Relaxed surfaces of MgCr2Pt9 (P4/mmm)

Miller indices refer to the conventional cell with roughly a = 3.9 Å, c = 11.7 Å. A slab's termination, or an adsorbate's site, needn't be the most stable one. Unless it was free, the lattice is the bulk crystal's, which may come from another functional.

A (113) slab with O added as an adsorbate (16 Cr, 8 Mg, 1 O and 72 Pt atoms, net moment 2.5 μB), relaxed in RPBE with the first 48 atoms held:
97
Lattice="5.5878 0 0 0 29.0946 0 0 0 21.2321" pbc="T T F"
Mg 0 9.712 5.761
Mg 2.794 24.259 5.761
Cr 2.794 4.851 5.946
Pt 1.429 7.233 5.947
Pt 4.158 7.233 5.947
Cr 0 19.398 5.946
Pt 1.364 21.78 5.947
Pt 4.223 21.78 5.947
Cr 0 0.026 5.964
Pt 2.794 0.025 5.958
Pt 1.377 2.457 5.974
Pt 4.211 2.457 5.974
Pt 0 4.825 5.965
Pt 2.794 9.675 5.957
Pt 1.391 12.206 5.969
Pt 4.196 12.206 5.969
Pt 0 14.572 5.958
Cr 2.794 14.574 5.964
Pt 1.417 17.004 5.974
Pt 4.171 17.004 5.974
Pt 2.794 19.372 5.965
Pt 0 24.222 5.957
Pt 1.402 26.753 5.969
Pt 4.185 26.753 5.969
Cr 0 3.246 8.19
Pt 0 8.119 8.193
Mg 2.794 8.086 8.203
Pt 1.393 10.565 8.223
Pt 4.195 10.565 8.223
Cr 0 12.977 8.163
Cr 2.794 17.794 8.19
Mg 0 22.633 8.203
Pt 2.794 22.667 8.193
Pt 1.401 25.113 8.223
Pt 4.187 25.113 8.223
Cr 2.794 27.525 8.163
Pt 1.402 0.838 8.252
Pt 4.186 0.838 8.252
Pt 2.794 3.24 8.27
Pt 1.392 5.639 8.254
Pt 4.196 5.639 8.254
Pt 2.794 12.963 8.257
Pt 1.392 15.386 8.252
Pt 4.196 15.386 8.252
Pt 0 17.787 8.27
Pt 1.402 20.186 8.254
Pt 4.186 20.186 8.254
Pt 0 27.51 8.257
Pt 0 1.642 10.474
Pt 1.403 4.038 10.506
Pt 4.185 4.038 10.506
Mg 0 6.514 10.517
Pt 2.794 6.49 10.544
Pt 1.39 8.975 10.488
Pt 4.198 8.975 10.488
Pt 0 11.346 10.466
Cr 2.794 11.348 10.516
Pt 1.392 13.757 10.477
Pt 4.196 13.757 10.477
Pt 2.794 16.182 10.473
Pt 1.392 18.581 10.51
Pt 4.195 18.581 10.51
Pt 0 21.028 10.54
Mg 2.794 21.06 10.53
Pt 1.392 23.51 10.477
Pt 4.195 23.51 10.477
Cr 0 25.903 10.54
Pt 2.794 25.91 10.462
Pt 1.401 28.311 10.48
Pt 4.187 28.311 10.481
Cr 2.794 1.622 10.57
Cr 0 16.167 10.566
Pt 2.793 9.761 12.746
Pt 1.41 12.109 12.726
Pt 4.178 12.109 12.726
Cr 0 0.023 12.768
Pt 2.794 0.024 12.775
Pt 1.404 2.397 12.759
Pt 4.184 2.397 12.759
Pt 0 4.925 12.764
Pt 1.353 7.385 12.769
Pt 4.234 7.385 12.769
Cr 2.794 14.543 12.77
Pt 0 14.554 12.766
Pt 1.391 16.922 12.758
Pt 4.197 16.922 12.758
Pt 2.794 19.46 12.774
Pt 1.429 21.907 12.783
Pt 4.158 21.907 12.783
Pt 0 24.316 12.767
Cr 2.794 24.287 12.786
Pt 1.378 26.684 12.758
Pt 4.21 26.684 12.758
Mg 2.794 4.894 12.967
Mg 0 19.421 12.968
Cr 0 9.696 13.14
O 5.587 9.774 14.701

A (113) slab (16 Cr, 8 Mg and 72 Pt atoms), relaxed in RPBE with the first 48 atoms held:
96
Lattice="5.5878 0 0 0 29.0946 0 0 0 21.2321" pbc="T T F"
Mg 0 9.712 5.761
Mg 2.794 24.259 5.761
Cr 2.794 4.851 5.946
Pt 1.429 7.233 5.947
Pt 4.158 7.233 5.947
Cr 0 19.398 5.946
Pt 1.364 21.78 5.947
Pt 4.223 21.78 5.947
Cr 0 0.026 5.964
Pt 2.794 0.025 5.958
Pt 1.377 2.457 5.974
Pt 4.211 2.457 5.974
Pt 0 4.825 5.965
Pt 2.794 9.675 5.957
Pt 1.391 12.206 5.969
Pt 4.196 12.206 5.969
Pt 0 14.572 5.958
Cr 2.794 14.574 5.964
Pt 1.417 17.004 5.974
Pt 4.171 17.004 5.974
Pt 2.794 19.372 5.965
Pt 0 24.222 5.957
Pt 1.402 26.753 5.969
Pt 4.185 26.753 5.969
Cr 0 3.246 8.19
Pt 0 8.119 8.193
Mg 2.794 8.086 8.203
Pt 1.393 10.565 8.223
Pt 4.195 10.565 8.223
Cr 0 12.977 8.163
Cr 2.794 17.794 8.19
Mg 0 22.633 8.203
Pt 2.794 22.667 8.193
Pt 1.401 25.113 8.223
Pt 4.187 25.113 8.223
Cr 2.794 27.525 8.163
Pt 1.402 0.838 8.252
Pt 4.186 0.838 8.252
Pt 2.794 3.24 8.27
Pt 1.392 5.639 8.254
Pt 4.196 5.639 8.254
Pt 2.794 12.963 8.257
Pt 1.392 15.386 8.252
Pt 4.196 15.386 8.252
Pt 0 17.787 8.27
Pt 1.402 20.186 8.254
Pt 4.186 20.186 8.254
Pt 0 27.51 8.257
Pt 0 1.64 10.474
Pt 1.402 4.038 10.508
Pt 4.186 4.038 10.508
Mg 0 6.516 10.53
Pt 2.794 6.484 10.541
Pt 1.402 8.964 10.477
Pt 4.186 8.965 10.477
Pt 0 11.362 10.462
Cr 2.794 11.356 10.543
Pt 1.392 13.763 10.48
Pt 4.195 13.763 10.48
Pt 2.794 16.187 10.474
Pt 1.392 18.585 10.509
Pt 4.196 18.585 10.508
Pt 0 21.032 10.54
Mg 2.794 21.064 10.529
Pt 1.392 23.512 10.477
Pt 4.196 23.512 10.477
Cr 0 25.903 10.541
Pt 2.794 25.91 10.461
Pt 1.401 28.311 10.481
Pt 4.186 28.311 10.481
Cr 2.794 1.624 10.569
Cr 0 16.171 10.57
Cr 0 0.022 12.769
Pt 2.794 0.023 12.776
Pt 1.404 2.39 12.761
Pt 4.184 2.39 12.761
Pt 0 4.919 12.775
Pt 1.363 7.365 12.785
Pt 4.224 7.365 12.785
Cr 0 9.742 12.785
Pt 2.793 9.77 12.769
Pt 1.415 12.137 12.758
Pt 4.172 12.136 12.758
Pt 0 14.569 12.776
Cr 2.794 14.568 12.769
Pt 1.39 16.937 12.761
Pt 4.198 16.937 12.761
Pt 2.794 19.467 12.774
Pt 1.43 21.912 12.785
Pt 4.158 21.912 12.785
Pt 0 24.318 12.769
Cr 2.794 24.289 12.786
Pt 1.378 26.684 12.758
Pt 4.209 26.684 12.758
Mg 2.794 4.885 12.97
Mg 0 19.434 12.97

A (113) slab with CO added as an adsorbate (1 C, 16 Cr, 8 Mg, 1 O and 72 Pt atoms, net moment 0.2 μB), relaxed in RPBE with the first 48 atoms held:
98
Lattice="5.5878 0 0 0 29.0946 0 0 0 21.2321" pbc="T T F"
Mg 0 9.712 5.761
Mg 2.794 24.259 5.761
Cr 2.794 4.851 5.946
Pt 1.429 7.233 5.947
Pt 4.158 7.233 5.947
Cr 0 19.398 5.946
Pt 1.364 21.78 5.947
Pt 4.223 21.78 5.947
Cr 0 0.026 5.964
Pt 2.794 0.025 5.958
Pt 1.377 2.457 5.974
Pt 4.211 2.457 5.974
Pt 0 4.825 5.965
Pt 2.794 9.675 5.957
Pt 1.391 12.206 5.969
Pt 4.196 12.206 5.969
Pt 0 14.572 5.958
Cr 2.794 14.574 5.964
Pt 1.417 17.004 5.974
Pt 4.171 17.004 5.974
Pt 2.794 19.372 5.965
Pt 0 24.222 5.957
Pt 1.402 26.753 5.969
Pt 4.185 26.753 5.969
Cr 0 3.246 8.19
Pt 0 8.119 8.193
Mg 2.794 8.086 8.203
Pt 1.393 10.565 8.223
Pt 4.195 10.565 8.223
Cr 0 12.977 8.163
Cr 2.794 17.794 8.19
Mg 0 22.633 8.203
Pt 2.794 22.667 8.193
Pt 1.401 25.113 8.223
Pt 4.187 25.113 8.223
Cr 2.794 27.525 8.163
Pt 1.402 0.838 8.252
Pt 4.186 0.838 8.252
Pt 2.794 3.24 8.27
Pt 1.392 5.639 8.254
Pt 4.196 5.639 8.254
Pt 2.794 12.963 8.257
Pt 1.392 15.386 8.252
Pt 4.196 15.386 8.252
Pt 0 17.787 8.27
Pt 1.402 20.186 8.254
Pt 4.186 20.186 8.254
Pt 0 27.51 8.257
Pt 0 1.636 10.468
Pt 1.402 4.04 10.507
Pt 4.185 4.04 10.507
Pt 1.401 8.942 10.497
Pt 4.187 8.942 10.497
Cr 2.794 11.344 10.531
Pt 0 11.353 10.461
Pt 1.392 13.765 10.476
Pt 4.196 13.765 10.476
Pt 2.794 16.192 10.473
Pt 1.392 18.588 10.507
Pt 4.195 18.588 10.507
Pt 0 21.032 10.54
Mg 2.794 21.064 10.529
Pt 1.392 23.511 10.477
Pt 4.196 23.511 10.477
Cr 0 25.899 10.539
Pt 2.794 25.908 10.46
Pt 1.401 28.306 10.478
Pt 4.187 28.306 10.478
Cr 2.794 1.621 10.561
Mg 0 6.516 10.58
Pt 2.794 6.496 10.575
Cr 0 16.176 10.568
Cr 0 9.819 12.746
Cr 0 0.002 12.772
Pt 2.794 0.006 12.771
Pt 1.405 2.356 12.755
Pt 4.183 2.356 12.755
Pt 0 4.839 12.787
Pt 2.794 9.799 12.766
Pt 1.419 12.16 12.757
Pt 4.169 12.16 12.757
Pt 0 14.584 12.772
Cr 2.794 14.583 12.764
Pt 1.39 16.948 12.761
Pt 4.197 16.948 12.761
Pt 2.794 19.468 12.775
Pt 1.43 21.909 12.785
Pt 4.158 21.909 12.785
Pt 0 24.309 12.771
Cr 2.794 24.284 12.787
Pt 1.377 26.674 12.757
Pt 4.211 26.674 12.757
Pt 1.389 7.345 12.922
Pt 4.198 7.345 12.922
Mg 2.794 4.852 12.958
Mg 0 19.436 12.974
C 0 7.238 14.402
O 0 7.21 15.585

A (113) slab with CO added as an adsorbate (1 C, 16 Cr, 8 Mg, 1 O and 72 Pt atoms, net moment 0.9 μB), relaxed in RPBE with the first 48 atoms held:
98
Lattice="5.5878 0 0 0 29.0946 0 0 0 21.2321" pbc="T T F"
Mg 0 9.712 5.761
Mg 2.794 24.259 5.761
Cr 2.794 4.851 5.946
Pt 1.429 7.233 5.947
Pt 4.158 7.233 5.947
Cr 0 19.398 5.946
Pt 1.364 21.78 5.947
Pt 4.223 21.78 5.947
Cr 0 0.026 5.964
Pt 2.794 0.025 5.958
Pt 1.377 2.457 5.974
Pt 4.211 2.457 5.974
Pt 0 4.825 5.965
Pt 2.794 9.675 5.957
Pt 1.391 12.206 5.969
Pt 4.196 12.206 5.969
Pt 0 14.572 5.958
Cr 2.794 14.574 5.964
Pt 1.417 17.004 5.974
Pt 4.171 17.004 5.974
Pt 2.794 19.372 5.965
Pt 0 24.222 5.957
Pt 1.402 26.753 5.969
Pt 4.185 26.753 5.969
Cr 0 3.246 8.19
Pt 0 8.119 8.193
Mg 2.794 8.086 8.203
Pt 1.393 10.565 8.223
Pt 4.195 10.565 8.223
Cr 0 12.977 8.163
Cr 2.794 17.794 8.19
Mg 0 22.633 8.203
Pt 2.794 22.667 8.193
Pt 1.401 25.113 8.223
Pt 4.187 25.113 8.223
Cr 2.794 27.525 8.163
Pt 1.402 0.838 8.252
Pt 4.186 0.838 8.252
Pt 2.794 3.24 8.27
Pt 1.392 5.639 8.254
Pt 4.196 5.639 8.254
Pt 2.794 12.963 8.257
Pt 1.392 15.386 8.252
Pt 4.196 15.386 8.252
Pt 0 17.787 8.27
Pt 1.402 20.186 8.254
Pt 4.186 20.186 8.254
Pt 0 27.51 8.257
Pt 0 1.64 10.473
Pt 1.402 4.037 10.509
Pt 4.186 4.037 10.509
Mg 0 6.514 10.527
Pt 2.794 6.485 10.543
Pt 1.401 8.965 10.484
Pt 4.186 8.965 10.484
Pt 0 11.354 10.47
Cr 2.794 11.355 10.536
Pt 1.393 13.757 10.48
Pt 4.195 13.757 10.48
Pt 2.794 16.184 10.474
Pt 1.392 18.583 10.508
Pt 4.196 18.583 10.508
Pt 0 21.03 10.54
Mg 2.794 21.062 10.529
Pt 1.392 23.511 10.478
Pt 4.196 23.511 10.478
Cr 0 25.902 10.541
Pt 2.794 25.91 10.461
Pt 1.401 28.31 10.481
Pt 4.187 28.31 10.481
Cr 2.794 1.623 10.57
Cr 0 16.167 10.569
Cr 0 0.02 12.768
Pt 2.794 0.021 12.776
Pt 1.403 2.389 12.76
Pt 4.184 2.389 12.76
Pt 0 4.916 12.776
Pt 1.363 7.356 12.781
Pt 4.225 7.356 12.781
Cr 0 9.724 12.776
Pt 2.794 9.766 12.755
Pt 1.416 12.128 12.75
Pt 4.171 12.128 12.75
Pt 0 14.565 12.773
Cr 2.794 14.56 12.769
Pt 1.391 16.932 12.76
Pt 4.197 16.932 12.76
Pt 2.794 19.463 12.774
Pt 1.429 21.909 12.784
Pt 4.158 21.909 12.784
Pt 0 24.316 12.769
Cr 2.794 24.287 12.786
Pt 1.378 26.683 12.758
Pt 4.21 26.682 12.758
Mg 2.794 4.882 12.977
Mg 0 19.427 12.969
C 5.584 9.755 14.715
O 5.582 9.775 15.869
